Relaxed structures from a DFT study of these cases:
- a Si dangling bond (backed by two Si and one O) with Sb in place of the Si near the interface of HfO2 on Si(001)
- a Si dangling bond (backed by two Si and one O) near the interface of HfO2 on Si(001)

They can include metastable forms and reference structures, such as a clean host or a free molecule. Learned potentials proposed many of the starting structures, and made any amorphous part.

A periodic cell (H3Hf39O90SbSi103, charge +2), relaxed in r2SCAN:
236
Lattice="10.8885 0 0 0 10.8885 0 -0.3885 -0.5417 31.6355" pbc="T T T"
O 1.337 9.365 0.165
O 1.188 4.158 0.289
Si 7.646 8.4 0.381
Si 0.16 10.488 0.389
Si 5.372 10.732 0.423
Si 2.405 3.085 0.535
Si 10.863 5.2 0.639
Si 7.455 3.192 0.726
Si 5.835 4.982 0.711
Si 2.401 8.23 0.672
Si 1.234 1.326 1.664
Si 9.331 9.491 1.69
Si 6.542 1.357 1.839
Si 9.302 4.041 1.921
Si 3.979 4.118 1.917
Si 6.698 6.808 1.886
Si 3.933 9.517 1.864
Si 1.142 6.761 1.951
Si 8.017 -0.004 3.105
Si 10.729 2.616 3.135
Si 2.552 0.03 3.161
Si 5.284 8.14 3.216
Si 10.632 8.167 3.192
Si 5.223 2.677 3.278
Si 2.586 5.457 3.258
Si 8.05 5.487 3.29
Si 9.358 1.319 4.527
Si 1.191 4.031 4.511
Si 1.16 9.538 4.502
Si 6.666 9.532 4.513
Si 3.875 1.331 4.608
Si 6.63 4.081 4.565
Si 3.912 6.821 4.604
Si 9.384 6.821 4.639
Si 5.29 -0.025 5.913
Si 10.701 -0.022 5.92
Si 2.525 2.712 5.944
Si 8.007 2.705 5.903
Si 5.268 5.436 5.947
Si 10.759 5.413 5.921
Si 2.519 8.186 5.914
Si 7.987 8.186 5.939
Si 1.164 1.348 7.272
Si 6.64 1.348 7.272
Si 3.898 4.072 7.294
Si 9.369 4.069 7.254
Si 1.202 6.791 7.289
Si 6.633 6.813 7.275
Si 3.909 9.517 7.26
Si 9.351 9.522 7.301
Si 2.547 -0.006 8.621
Si 10.712 2.72 8.646
Si 8.011 5.446 8.614
Si 5.254 8.155 8.642
Si 7.987 -0.004 8.675
Si 5.274 2.708 8.655
Si 2.554 5.436 8.685
Si 10.71 8.146 8.662
Si 3.883 1.346 9.993
Si 9.362 1.371 10.002
Si 1.177 4.063 10.022
Si 6.651 4.104 9.965
Si 3.931 6.794 10.022
Si 9.35 6.778 10.013
Si 1.205 9.521 9.98
Si 6.598 9.513 10.007
Si -0.138 0.014 11.348
Si 8.012 2.772 11.349
Si 5.221 -0.015 11.386
Si 2.541 2.696 11.404
Si 5.299 5.42 11.386
Si 10.715 5.428 11.41
Si 7.942 8.12 11.369
Si 2.558 8.168 11.367
Si 6.575 1.449 12.615
Si 9.35 9.519 12.595
Si 3.938 4.048 12.722
Si 1.241 6.782 12.714
Si 1.192 1.341 12.79
Si 9.358 4.079 12.788
Si 6.618 6.761 12.798
Si 3.873 9.507 12.778
Si 7.973 0.074 13.851
Si 10.69 8.167 13.971
Si 2.642 5.431 14.111
Si 2.541 -0.015 14.205
Si -0.136 2.742 14.176
Si 5.277 2.705 14.153
Si 7.984 5.401 14.207
Si 5.208 8.114 14.157
Si 6.645 9.635 15.166
Si 9.232 1.356 15.323
Si 9.458 6.785 15.402
Si 1.119 9.435 15.437
Si 1.292 4.108 15.502
Si 3.967 1.315 15.555
Si 6.57 4.073 15.583
Si 3.903 6.759 15.64
Si 8.088 8.365 16.461
Si 10.321 -0.271 16.569
Si 0.326 5.884 16.745
Si 1.975 7.646 16.685
Si 5.526 -0.014 16.832
Si 2.894 2.97 16.9
Si 5.12 5.236 17.103
O 9.167 9.497 17.181
Sb 7.885 2.53 17.272
O 6.946 7.651 17.308
O 6.548 1.041 17.539
O 4.009 4.042 17.512
O 4.91 9.825 17.93
O 10.583 0.422 18.028
H 2.173 8.069 18.086
O -0.027 5.395 18.23
O 2.333 2.304 18.266
O 5.714 5.761 18.525
Hf 5.957 7.979 19.067
Hf 9.234 10.213 19.327
O 7.72 8.963 19.382
Hf 1 1.39 19.492
O 1.656 10.278 19.539
O 3.893 7.856 19.586
Hf 3.653 9.972 19.721
O 10.568 2.825 19.782
O 8.568 6.124 19.83
O 8.106 0.903 19.872
O 4.335 1.028 19.937
O 5.992 3.003 19.993
Hf 10.106 4.84 20
Hf 3.967 3.142 20.268
O 10.119 8.719 20.298
O 2.494 4.525 20.496
Hf 6.838 4.932 20.471
O 5.494 9.679 20.59
O 8.515 3.764 20.708
O 10.488 0.361 20.793
Hf 6.256 0.831 20.764
O 6.521 7.106 20.754
O 2.101 1.952 21.081
O 4.825 5.03 21.071
Hf 3.329 6.587 21.153
Hf 8.39 7.836 21.175
Hf 9.206 1.984 21.415
O 0.36 5.267 21.549
Hf 0.854 9.559 21.492
O 1.523 7.628 21.584
O 2.944 10.043 21.642
O 7.632 9.894 21.857
O 7.289 1.907 22.172
O 4.088 2.838 22.271
Hf 1.66 3.797 22.305
O 4.419 7.647 22.331
O 9.143 6.335 22.401
O 6.909 4.929 22.507
O 5.242 0.413 22.63
O -0.216 2.814 22.565
Hf 3.201 0.836 22.765
O 10.181 8.725 22.841
Hf 5.698 9.086 22.762
O 3.043 5.41 22.943
Hf 0.164 6.756 23.008
O 7.43 7.963 23.235
O 1.073 -0.26 23.27
Hf 5.032 4.515 23.253
O 9.226 0.769 23.386
O 2.046 2.243 23.689
Hf 8.622 9.754 23.716
Hf 7.848 6.007 24.022
Hf 0.215 1.468 24.103
Hf 6.781 1.48 24.095
O 0.867 5.029 24.062
O 1.638 7.717 24.349
O 6.033 3.255 24.429
O 6.689 10.344 24.43
O 3.3 -0.277 24.498
O 5.736 5.995 24.515
O 4.977 8.585 24.75
O 9.935 6.652 24.834
Hf 2.623 5.981 24.958
O 3.679 4.228 25.099
O 8.555 4.419 25.205
Hf 1.659 9.561 25.28
O 0.259 2.853 25.548
O 5.114 1.331 25.559
O 8.892 9.616 25.697
O 0.732 0.389 25.805
O 8.005 1.508 25.752
Hf 10.519 4.794 25.77
O 7.655 7.047 25.839
Hf 4.791 10.269 25.895
Hf 5.678 7.251 26.102
Hf 4.381 2.978 26.423
O 1.413 5.647 26.547
O 3.662 6.829 26.491
Hf 9.413 7.767 26.574
Hf 7.79 3.292 26.829
O 0.363 8.689 26.75
O 3.066 9.476 26.793
O 5.93 4.193 26.898
O 6.242 9.203 27.043
Hf 8.019 -0.129 27.299
Hf 0.482 1.823 27.371
O 2.508 2.695 27.35
O 9.768 3.375 27.354
O 9.894 5.985 27.505
O 4.495 0.338 27.926
O 9.825 0.491 27.868
O 7.088 1.704 27.992
Hf 2.318 6.667 28.117
O 6.124 6.739 28.113
O 8.895 8.894 28.213
O 1.437 0.219 28.559
O 7.823 4.325 28.736
O 3.669 5.301 28.689
Hf -0.064 9.718 28.69
O 4.732 2.96 28.771
Hf 3.132 9.93 28.803
Hf 5.856 4.895 28.875
Hf 10.075 4.62 29.015
O 1.658 8.464 29.014
O 0.526 2.978 29.098
O 6.949 -0.429 29.185
Hf 2.502 3.631 29.156
O 1.189 5.371 29.186
Hf 6.396 8.49 29.165
Hf 5.639 1.172 29.264
O 4.421 8.483 29.27
O 7.504 7.373 30.498
O 10.199 10.242 30.515
O 4.444 0.002 30.659
O 2.779 2.442 30.745
O 5.364 4.878 30.799
H 7.295 2.308 30.89
O 9.756 5.121 30.914
H 2.669 7.007 31.159
O 6.109 9.046 31.605

A periodic cell (H3Hf39O90SbSi103), relaxed in r2SCAN:
236
Lattice="10.8885 0 0 0 10.8885 0 -0.3885 -0.5417 31.6355" pbc="T T T"
O 1.341 9.359 0.159
O 1.198 4.156 0.275
Si 7.645 8.388 0.384
Si 0.166 10.483 0.399
Si 5.368 10.717 0.428
Si 2.409 3.078 0.544
Si 10.872 5.194 0.649
Si 7.453 3.184 0.734
Si 5.835 4.979 0.72
Si 2.4 8.225 0.687
Si 1.238 1.319 1.677
Si 9.332 9.483 1.695
Si 6.542 1.344 1.843
Si 9.309 4.032 1.926
Si 3.98 4.113 1.926
Si 6.7 6.801 1.894
Si 3.935 9.508 1.878
Si 1.143 6.754 1.965
Si 8.02 -0.011 3.11
Si 10.731 2.61 3.147
Si 2.556 0.023 3.174
Si 5.288 8.132 3.228
Si 10.634 8.159 3.202
Si 5.224 2.666 3.282
Si 2.591 5.451 3.269
Si 8.056 5.479 3.294
Si 9.36 1.312 4.543
Si 1.196 4.025 4.531
Si 1.162 9.531 4.52
Si 6.671 9.525 4.528
Si 3.879 1.324 4.627
Si 6.633 4.072 4.574
Si 3.916 6.814 4.623
Si 9.387 6.813 4.655
Si 5.296 -0.032 5.92
Si 10.705 -0.028 5.925
Si 8.01 2.699 5.907
Si 10.763 5.409 5.93
Si 2.524 8.179 5.922
Si 7.993 8.178 5.947
Si 2.531 2.705 5.954
Si 5.274 5.426 5.953
Si 1.167 1.342 7.291
Si 6.645 1.343 7.29
Si 3.906 4.066 7.315
Si 9.372 4.063 7.27
Si 1.207 6.785 7.309
Si 6.637 6.806 7.291
Si 3.914 9.512 7.277
Si 9.357 9.514 7.318
Si 2.553 -0.011 8.623
Si 10.715 2.713 8.649
Si 8.017 5.441 8.617
Si 5.258 8.146 8.646
Si 7.995 -0.012 8.676
Si 5.281 2.7 8.661
Si 2.561 5.431 8.689
Si 10.716 8.141 8.666
Si 3.889 1.336 10.01
Si 9.367 1.364 10.018
Si 1.181 4.057 10.036
Si 6.662 4.098 9.981
Si 3.938 6.789 10.043
Si 9.356 6.771 10.029
Si 1.215 9.514 9.994
Si 6.603 9.507 10.02
Si -0.128 0.007 11.346
Si 8.02 2.764 11.349
Si 5.227 -0.023 11.381
Si 2.546 2.692 11.398
Si 5.308 5.412 11.387
Si 10.723 5.422 11.407
Si 7.948 8.112 11.364
Si 2.567 8.165 11.372
Si 6.58 1.442 12.627
Si 9.353 9.518 12.601
Si 3.939 4.045 12.735
Si 1.242 6.783 12.727
Si 1.202 1.336 12.8
Si 9.366 4.073 12.798
Si 6.622 6.758 12.81
Si 3.886 9.501 12.796
Si 7.974 0.068 13.826
Si 10.691 8.162 13.961
Si 5.269 2.694 14.14
Si 2.647 5.429 14.102
Si 2.553 -0.015 14.204
Si -0.118 2.742 14.173
Si 7.999 5.398 14.197
Si 5.223 8.111 14.158
Si 6.68 9.624 15.184
Si 9.253 1.329 15.303
Si 9.474 6.778 15.415
Si 1.128 9.427 15.431
Si 1.317 4.102 15.525
Si 3.977 1.305 15.591
Si 6.568 4.067 15.572
Si 3.913 6.749 15.646
Si 8.117 8.352 16.435
Si 10.339 -0.283 16.557
Si 0.338 5.873 16.728
Si 1.977 7.632 16.673
Si 5.547 -0.019 16.816
Si 2.915 2.967 16.901
Si 5.132 5.226 17.094
Sb 7.897 2.518 17.218
O 9.192 9.488 17.201
O 6.986 7.65 17.327
O 6.564 1.024 17.573
O 4.033 4.03 17.565
O 4.937 9.819 17.948
O 10.597 0.428 18.022
H 2.158 8.065 18.076
O -0.022 5.408 18.233
O 2.36 2.331 18.304
O 5.737 5.759 18.524
Hf 5.968 7.991 19.029
Hf 9.237 10.216 19.308
O 7.716 8.98 19.401
Hf 0.999 1.39 19.47
O 1.665 10.283 19.544
O 3.9 7.863 19.588
Hf 3.664 9.975 19.705
O 10.574 2.829 19.791
O 8.575 6.139 19.844
O 8.113 0.899 19.888
O 4.317 1.041 19.94
O 5.976 3 20.011
Hf 10.112 4.848 19.98
Hf 3.94 3.154 20.206
O 10.115 8.73 20.305
Hf 6.83 4.948 20.441
O 2.481 4.544 20.49
O 5.488 9.708 20.608
Hf 6.25 0.873 20.746
O 8.507 3.771 20.681
O 6.516 7.12 20.742
O 10.494 0.367 20.792
O 4.817 5.045 21.048
O 2.087 1.959 21.078
Hf 3.334 6.601 21.141
Hf 8.38 7.841 21.169
Hf 9.211 1.998 21.396
O 0.35 5.269 21.549
Hf 0.856 9.571 21.486
O 1.52 7.635 21.582
O 2.945 10.054 21.642
O 7.625 9.893 21.878
O 7.3 1.924 22.167
O 4.056 2.869 22.24
Hf 1.667 3.801 22.292
O 4.422 7.655 22.332
O 9.142 6.346 22.414
O 6.902 4.948 22.49
O 5.248 0.454 22.629
O -0.217 2.82 22.568
Hf 3.207 0.86 22.74
Hf 5.697 9.105 22.748
O 3.042 5.421 22.939
O 10.184 8.733 22.853
Hf 0.164 6.76 23.003
Hf 5.026 4.521 23.223
O 7.418 7.962 23.243
O 1.07 -0.257 23.274
O 9.219 0.773 23.398
O 2.048 2.248 23.688
Hf 8.621 9.754 23.714
Hf 7.84 6.008 24.017
Hf 0.216 1.474 24.096
Hf 6.788 1.485 24.083
O 0.869 5.037 24.064
O 1.644 7.724 24.348
O 6.017 3.251 24.394
O 6.675 10.352 24.431
O 3.309 -0.26 24.488
O 5.731 5.99 24.515
O 9.939 6.655 24.84
O 4.972 8.587 24.753
Hf 2.626 5.986 24.953
O 3.675 4.231 25.099
O 8.553 4.42 25.21
Hf 1.665 9.575 25.265
O 0.258 2.858 25.546
O 5.125 1.341 25.577
O 8.872 9.617 25.703
O 0.737 0.399 25.804
O 7.997 1.51 25.761
Hf 10.521 4.802 25.771
O 7.656 7.045 25.841
Hf 4.795 10.276 25.888
Hf 5.68 7.255 26.098
Hf 4.379 2.985 26.422
O 1.417 5.654 26.549
O 3.666 6.829 26.493
Hf 9.416 7.772 26.571
O 0.357 8.705 26.734
Hf 7.798 3.287 26.839
O 3.066 9.488 26.785
O 5.939 4.183 26.897
O 6.238 9.201 27.048
Hf 8.016 -0.133 27.308
Hf 0.483 1.826 27.367
O 2.509 2.694 27.355
O 9.775 3.379 27.358
O 9.898 5.991 27.511
O 4.502 0.333 27.934
O 9.826 0.494 27.867
O 7.101 1.701 28.014
Hf 2.335 6.667 28.12
O 6.124 6.734 28.114
O 8.903 8.897 28.216
O 1.441 0.221 28.557
O 7.83 4.326 28.74
O 3.677 5.291 28.687
Hf -0.063 9.72 28.693
O 4.737 2.953 28.774
Hf 3.133 9.932 28.802
Hf 5.861 4.89 28.881
Hf 10.086 4.625 29.021
O 1.652 8.464 29.001
O 0.529 2.977 29.099
O 6.946 -0.441 29.19
Hf 2.504 3.625 29.165
O 1.2 5.37 29.186
Hf 6.378 8.482 29.178
Hf 5.643 1.167 29.278
O 4.396 8.455 29.251
O 7.499 7.363 30.494
O 10.212 10.241 30.518
O 4.439 -0.022 30.65
O 2.781 2.431 30.746
O 5.372 4.871 30.8
H 7.276 2.304 30.89
O 9.771 5.121 30.916
H 2.665 7.002 31.169
O 6.098 9.027 31.584

A periodic cell (H3Hf39O90SbSi103), relaxed in HSE06:
236
Lattice="10.8885 0 0 0 10.8885 0 -0.3885 -0.5417 31.6355" pbc="T T T"
O 1.344 9.365 0.184
O 1.189 4.149 0.308
Si 7.644 8.403 0.404
Si 0.17 10.488 0.406
Si 5.38 10.733 0.451
Si 2.406 3.081 0.564
Si 5.839 4.979 0.738
Si 10.87 5.196 0.66
Si 2.401 8.235 0.715
Si 7.453 3.191 0.774
Si 1.235 1.323 1.693
Si 9.335 9.492 1.707
Si 6.544 1.35 1.875
Si 9.309 4.044 1.947
Si 3.981 4.116 1.939
Si 6.697 6.809 1.905
Si 3.937 9.522 1.895
Si 1.141 6.757 1.979
Si 8.024 -0.007 3.127
Si 2.554 0.03 3.188
Si 10.731 2.615 3.158
Si 5.286 8.138 3.239
Si 10.631 8.163 3.211
Si 5.219 2.672 3.299
Si 2.59 5.455 3.279
Si 8.052 5.489 3.305
Si 1.196 4.028 4.538
Si 1.16 9.534 4.526
Si 6.671 9.528 4.537
Si 3.875 1.33 4.64
Si 9.36 1.318 4.554
Si 6.63 4.079 4.58
Si 3.914 6.819 4.63
Si 9.384 6.819 4.665
Si 5.293 -0.03 5.924
Si 10.703 -0.026 5.93
Si 8.006 2.704 5.91
Si 10.761 5.412 5.931
Si 2.519 8.181 5.925
Si 2.527 2.709 5.961
Si 5.27 5.43 5.956
Si 7.989 8.182 5.953
Si 1.163 1.343 7.292
Si 6.642 1.346 7.289
Si 3.903 4.069 7.316
Si 9.368 4.066 7.269
Si 1.204 6.787 7.308
Si 6.633 6.809 7.292
Si 3.91 9.514 7.276
Si 9.353 9.518 7.32
Si 2.55 -0.011 8.619
Si 10.71 2.714 8.645
Si 8.013 5.442 8.612
Si 5.253 8.147 8.642
Si 7.99 -0.01 8.673
Si 5.277 2.7 8.657
Si 2.557 5.433 8.685
Si 10.711 8.142 8.662
Si 3.885 1.335 10.002
Si 9.362 1.365 10.012
Si 1.176 4.057 10.028
Si 6.657 4.098 9.972
Si 3.933 6.79 10.036
Si 9.351 6.771 10.02
Si 1.21 9.515 9.986
Si 6.598 9.508 10.011
Si -0.134 0.006 11.334
Si 8.015 2.764 11.337
Si 5.222 -0.024 11.371
Si 2.54 2.689 11.383
Si 5.303 5.411 11.374
Si 10.717 5.421 11.395
Si 7.941 8.111 11.35
Si 2.561 8.164 11.36
Si 6.575 1.442 12.611
Si 9.345 9.516 12.585
Si 3.933 4.04 12.714
Si 1.236 6.781 12.711
Si 1.196 1.334 12.784
Si 9.361 4.071 12.784
Si 6.617 6.756 12.792
Si 3.879 9.5 12.781
Si 7.966 0.063 13.807
Si 10.684 8.159 13.94
Si 5.261 2.692 14.118
Si 2.639 5.423 14.077
Si 5.216 8.106 14.136
Si 2.545 -0.018 14.185
Si -0.123 2.739 14.152
Si 7.994 5.399 14.177
Si 6.669 9.619 15.163
Si 9.25 1.322 15.278
Si 9.467 6.78 15.393
Si 1.118 9.421 15.408
Si 1.311 4.1 15.499
Si 6.56 4.067 15.544
Si 3.97 1.303 15.565
Si 3.906 6.738 15.612
Si 8.11 8.354 16.415
Si 10.33 10.599 16.541
Si 1.971 7.62 16.636
Si 0.328 5.867 16.701
Si 5.537 -0.02 16.791
Si 2.908 2.965 16.872
Si 5.123 5.223 17.069
Sb 7.887 2.512 17.168
O 9.182 9.488 17.183
O 6.982 7.664 17.314
O 6.562 1.031 17.516
O 4.024 4.029 17.523
O 4.933 9.835 17.938
O 10.593 0.416 18.006
H 2.172 8.047 18.037
O -0.041 5.403 18.202
O 2.347 2.323 18.267
O 5.723 5.76 18.496
Hf 5.967 7.989 19.018
Hf 9.233 10.212 19.295
O 7.719 8.968 19.4
Hf 1.001 1.388 19.451
O 1.669 10.288 19.533
O 3.9 7.873 19.58
Hf 3.67 9.981 19.703
O 10.574 2.823 19.781
O 8.105 0.885 19.886
O 4.32 1.046 19.949
O 8.578 6.129 19.851
O 5.973 2.999 20.027
Hf 10.113 4.84 19.959
Hf 3.942 3.157 20.221
O 10.108 8.735 20.303
Hf 6.832 4.943 20.447
O 2.486 4.552 20.491
O 5.49 9.712 20.603
O 8.51 3.765 20.666
O 6.517 7.108 20.722
O 10.495 0.366 20.769
Hf 6.249 0.871 20.756
O 4.818 5.045 21.05
O 2.09 1.971 21.058
Hf 3.337 6.605 21.137
Hf 8.374 7.836 21.161
Hf 9.213 1.994 21.381
O 0.341 5.266 21.537
Hf 0.852 9.57 21.474
O 1.516 7.635 21.577
O 2.937 10.06 21.63
O 7.616 9.883 21.882
O 7.31 1.911 22.175
O 4.047 2.874 22.244
Hf 1.659 3.804 22.284
O 4.423 7.659 22.323
O 9.139 6.352 22.418
O 6.9 4.941 22.492
O 5.242 0.454 22.63
O -0.218 2.812 22.557
Hf 3.197 0.857 22.732
O 10.187 8.733 22.848
Hf 5.696 9.104 22.75
O 3.041 5.429 22.934
Hf 0.159 6.761 22.995
Hf 5.02 4.527 23.224
O 7.415 7.957 23.236
O 1.078 -0.254 23.264
O 9.235 0.758 23.391
O 2.041 2.247 23.671
Hf 8.617 9.749 23.708
Hf 7.841 6.005 24.019
Hf 0.215 1.472 24.086
Hf 6.773 1.483 24.087
O 0.869 5.04 24.057
O 1.637 7.723 24.345
O 5.987 3.242 24.398
O 6.674 10.351 24.422
O 3.313 -0.266 24.482
O 5.741 5.986 24.518
O 9.937 6.645 24.838
O 4.98 8.58 24.755
Hf 2.618 5.988 24.946
O 3.674 4.242 25.09
O 8.553 4.415 25.218
Hf 1.666 9.576 25.256
O 0.255 2.852 25.541
O 5.124 1.332 25.588
O 8.866 9.606 25.698
O 0.744 0.4 25.791
O 7.985 1.506 25.76
Hf 10.52 4.796 25.768
O 7.659 7.041 25.84
Hf 4.796 10.267 25.886
Hf 5.685 7.248 26.103
Hf 4.384 2.991 26.405
O 1.418 5.652 26.543
O 3.664 6.824 26.488
Hf 9.423 7.768 26.565
O 0.354 8.713 26.726
O 3.067 9.487 26.775
Hf 7.808 3.279 26.852
O 5.946 4.166 26.907
O 6.235 9.186 27.047
Hf 8.028 -0.141 27.307
Hf 0.495 1.821 27.359
O 2.521 2.689 27.35
O 9.787 3.381 27.357
O 9.907 5.986 27.509
O 4.514 0.311 27.94
O 9.839 0.487 27.86
O 7.124 1.69 28.025
Hf 2.338 6.647 28.113
O 6.12 6.723 28.123
O 8.916 8.896 28.208
O 1.448 0.21 28.55
O 7.835 4.318 28.738
O 3.683 5.274 28.684
Hf -0.057 9.717 28.69
O 4.745 2.936 28.78
Hf 3.135 9.92 28.785
Hf 5.861 4.873 28.89
Hf 10.098 4.619 29.022
O 1.66 8.449 28.982
O 0.54 2.97 29.088
O 6.956 -0.454 29.179
Hf 2.513 3.61 29.168
O 1.212 5.353 29.183
Hf 6.379 8.475 29.178
Hf 5.656 1.151 29.276
O 4.405 8.466 29.267
O 7.492 7.381 30.515
O 10.232 10.235 30.522
O 4.473 -0.001 30.673
O 2.769 2.44 30.766
O 5.384 4.847 30.812
H 7.28 2.305 30.933
O 9.787 5.109 30.917
H 2.664 7.015 31.197
O 6.105 9.043 31.619

A periodic cell (H3Hf39O90SbSi103, charge -1, net moment 1 μB), relaxed in HSE06:
236
Lattice="10.8885 0 0 0 10.8885 0 -0.3885 -0.5417 31.6355" pbc="T T T"
O 1.436 9.442 0.181
O 6.604 9.698 0.154
O 1.242 4.212 0.328
Si 7.692 8.467 0.445
Si 0.212 10.511 0.409
Si 2.425 3.104 0.599
Si 5.529 10.868 0.594
Si 5.904 5.003 0.73
Si 0.012 5.243 0.655
Si 2.489 8.315 0.731
Si 7.541 3.238 0.826
Si 1.253 1.362 1.722
Si 9.407 9.523 1.75
Si 4.04 4.146 1.941
Si 6.737 6.849 1.912
Si 4.01 9.611 1.926
Si 6.666 1.443 2.019
Si 9.371 4.112 2
Si 1.2 6.819 1.962
Si 8.126 0.037 3.202
Si 2.599 0.087 3.219
Si 10.782 2.67 3.201
Si 10.707 8.206 3.243
Si 2.647 5.506 3.272
Si 8.096 5.555 3.337
Si 5.34 8.195 3.259
Si 5.277 2.752 3.364
Si 9.436 1.375 4.618
Si 1.259 4.088 4.561
Si 6.685 4.157 4.633
Si 3.964 6.873 4.643
Si 1.219 9.589 4.564
Si 6.73 9.575 4.572
Si 3.921 1.39 4.675
Si 9.437 6.878 4.695
Si 8.062 2.766 5.949
Si 5.345 0.025 5.954
Si 10.774 0.029 5.981
Si 2.58 2.772 5.998
Si 5.319 5.503 5.996
Si 10.813 5.465 5.959
Si 2.578 8.233 5.953
Si 8.047 8.239 5.993
Si 1.225 1.404 7.338
Si 6.694 1.409 7.318
Si 9.424 4.125 7.31
Si 1.254 6.844 7.336
Si 6.685 6.873 7.334
Si 3.963 9.567 7.311
Si 3.956 4.133 7.351
Si 9.408 9.579 7.358
Si 2.605 0.045 8.661
Si 8.042 0.056 8.703
Si 5.332 2.764 8.688
Si 10.764 2.77 8.687
Si 2.606 5.494 8.718
Si 8.063 5.503 8.652
Si 5.305 8.208 8.685
Si 10.764 8.199 8.695
Si 3.947 1.396 10.031
Si 6.705 4.162 10.015
Si 1.254 9.572 10.028
Si 6.647 9.582 10.041
Si 9.411 1.424 10.053
Si 1.233 4.116 10.065
Si 3.979 6.847 10.076
Si 9.4 6.838 10.056
Si 5.271 0.037 11.409
Si -0.089 0.063 11.383
Si 2.612 2.751 11.412
Si 8.056 2.818 11.374
Si -0.126 5.477 11.422
Si 5.348 5.475 11.424
Si 2.607 8.223 11.4
Si 7.991 8.194 11.377
Si 9.373 9.59 12.647
Si 6.614 1.5 12.657
Si 1.279 6.832 12.74
Si 1.275 1.392 12.803
Si 3.996 4.085 12.775
Si 9.402 4.131 12.807
Si 6.659 6.859 12.814
Si 3.926 9.562 12.82
Si 7.984 0.136 13.886
Si -0.168 8.207 13.966
Si -0.06 2.789 14.143
Si 2.68 5.473 14.109
Si 2.61 0.046 14.234
Si 5.321 2.728 14.198
Si 8.02 5.48 14.167
Si 5.265 8.198 14.194
Si 9.316 1.415 15.297
Si 6.672 9.735 15.282
Si 9.493 6.823 15.407
Si 1.163 9.471 15.419
Si 1.333 4.147 15.515
Si 6.64 4.15 15.563
Si 3.943 6.798 15.635
Si 4.038 1.332 15.668
Si 8.113 8.38 16.419
Si 10.357 -0.251 16.528
Si 1.997 7.662 16.649
Si 0.352 5.912 16.72
Si 2.91 3.004 16.899
Si 5.46 -0.088 17.041
Sb 8.269 2.915 17.093
Si 5.145 5.254 17.07
O 9.222 9.504 17.16
O 6.978 7.668 17.296
O 4.024 4.085 17.519
O 4.667 9.587 17.856
O 10.618 0.433 17.995
H 2.166 8.074 18.056
O 6.285 0.677 18.179
O 0.024 5.466 18.235
O 2.347 2.387 18.311
O 5.736 5.775 18.507
Hf 5.947 7.974 19.012
Hf 9.257 10.163 19.256
O 7.732 8.933 19.362
Hf 0.996 1.353 19.454
O 1.612 10.231 19.511
O 3.859 7.786 19.611
Hf 3.589 9.88 19.697
O 8.231 0.886 19.801
O 10.573 2.792 19.781
O 8.546 6.094 19.811
O 4.158 0.989 19.948
O 5.889 2.989 19.901
Hf 10.081 4.801 19.915
Hf 3.87 3.126 20.189
Hf 6.231 0.895 20.318
O 10.121 8.669 20.26
Hf 6.798 4.934 20.403
O 2.438 4.517 20.502
O 5.478 9.687 20.492
O 8.463 3.73 20.616
O 6.503 7.109 20.732
O 10.507 0.32 20.786
O 4.785 5.002 21.03
O 2.047 1.949 21.071
Hf 3.3 6.548 21.146
Hf 8.389 7.8 21.148
Hf 9.162 1.952 21.335
O 0.284 5.194 21.523
Hf 0.793 9.501 21.468
O 1.474 7.563 21.584
O 2.854 10.011 21.638
O 7.653 9.749 21.83
O 7.221 1.807 21.956
O 4.032 2.822 22.221
Hf 1.601 3.737 22.279
O 4.388 7.641 22.299
O 6.862 4.933 22.443
O 9.094 6.274 22.399
O 5.214 0.366 22.589
O -0.265 2.751 22.558
Hf 5.699 9.072 22.648
Hf 3.226 0.827 22.669
O 10.108 8.624 22.788
O 3.018 5.349 22.941
Hf 0.114 6.678 22.98
Hf 5.015 4.446 23.197
O 7.389 7.905 23.267
O 0.908 10.48 23.319
O 9.098 0.752 23.368
O 1.993 2.144 23.645
Hf 8.586 9.684 23.68
Hf 6.755 1.404 23.884
O 0.825 4.958 24.039
Hf 7.785 5.962 23.989
Hf 0.161 1.399 24.06
O 6.121 3.195 24.267
O 1.591 7.621 24.346
O 3.229 -0.315 24.43
O 6.643 10.292 24.374
O 5.67 5.926 24.499
O 4.944 8.537 24.695
O 9.885 6.583 24.821
Hf 2.591 5.878 24.925
O 3.657 4.117 25.096
O 8.51 4.363 25.168
Hf 1.591 9.512 25.184
O 5.049 1.33 25.479
O 0.191 2.777 25.519
O 7.902 1.42 25.713
Hf 10.453 4.718 25.74
O 8.83 9.534 25.669
O 0.695 0.342 25.792
Hf 4.776 10.245 25.761
O 7.59 6.955 25.856
Hf 5.612 7.216 26.059
Hf 4.27 2.866 26.463
O 1.365 5.522 26.508
O 3.605 6.735 26.481
Hf 9.361 7.698 26.54
Hf 7.705 3.208 26.74
O 0.296 8.646 26.709
O 3.058 9.386 26.672
O 5.846 4.082 26.867
O 6.181 9.17 26.989
Hf 7.954 -0.159 27.233
Hf 0.401 1.756 27.339
O 9.686 3.299 27.317
O 2.403 2.621 27.376
O 9.863 5.913 27.484
O 9.771 0.4 27.848
O 4.419 0.324 27.877
O 7.077 1.674 27.988
Hf 2.208 6.526 28.068
O 5.994 6.708 28.119
O 8.845 8.806 28.196
O 1.381 0.128 28.522
Hf 3.051 9.83 28.597
O 7.758 4.304 28.682
O 3.575 5.219 28.718
Hf -0.138 9.644 28.672
O 4.661 2.902 28.764
Hf 5.776 4.826 28.842
O 1.63 8.348 28.921
Hf 9.956 4.536 28.996
O 6.932 -0.469 29.106
O 0.416 2.891 29.093
Hf 6.399 8.466 29.127
Hf 5.596 1.109 29.235
Hf 2.386 3.549 29.189
O 1.097 5.268 29.165
O 4.467 8.684 29.39
O 7.478 7.456 30.545
O 10.222 10.181 30.525
O 2.715 2.401 30.775
O 5.429 4.823 30.792
O 4.731 0.26 30.881
O 9.762 5.066 30.912
H 7.408 2.307 31.016
H 2.755 7.087 31.219
